Relaxed structures: Fm-3m PrH2(111) on P-3m1 MgBr2(0001)

1 cell of PrH2(111) on 1 of MgBr2(0001), with [01-1] along [11-20]; the film is strained by −2.4% and −2.4% in the plane and +1.3% along its normal. The learned potential PET-MAD placed the film on the substrate, for up to three pairs of terminations. DFT then relaxed up to 6 Å on each side of the interface, with the rest of the substrate held and the rest of the film rigid, and the same atoms of each slab alone.

The interface (6 Br, 8 H, 3 Mg and 4 Pr atoms), relaxed in r2SCAN+rVV10:
21
Lattice="3.8236 0 0 -1.9118 3.3114 0 0 0 43.2" pbc="T T F"
Br 1.914 1.105 6.816
Mg 0 0.002 8.319
Br 0.003 2.209 9.814
Br 1.912 1.104 13.074
Mg 0 0 14.571
Br 0 2.208 16.068
Br 1.913 1.078 19.251
Mg 1.913 3.285 20.75
Br 0.002 2.179 22.236
H 1.917 1.064 24.696
Pr 0.005 2.167 25.604
H 1.918 3.27 26.371
H 0.007 2.164 27.913
Pr 1.921 3.266 28.772
H 1.92 1.059 29.634
H 1.905 3.274 31.109
Pr 1.906 1.068 32.022
H -0.008 2.17 32.961
H 1.903 1.058 34.447
Pr -0.006 2.167 35.289
H 1.903 3.271 36.303

The strained slab of Fm-3m PrH2(111) alone (8 H and 4 Pr atoms), relaxed in r2SCAN+rVV10:
12
Lattice="3.8236 0 0 -1.9118 3.3114 0 0 0 25.6" pbc="T T F"
H 1.922 1.053 7.045
Pr 0.012 2.157 8.04
H 1.924 3.26 8.79
H 0.016 2.155 10.333
Pr 1.93 3.258 11.201
H 1.929 1.051 12.068
H 1.924 3.261 13.552
Pr 1.925 1.055 14.465
H 0.011 2.158 15.404
H 1.922 1.045 16.89
Pr 0.013 2.155 17.732
H 1.922 3.258 18.746
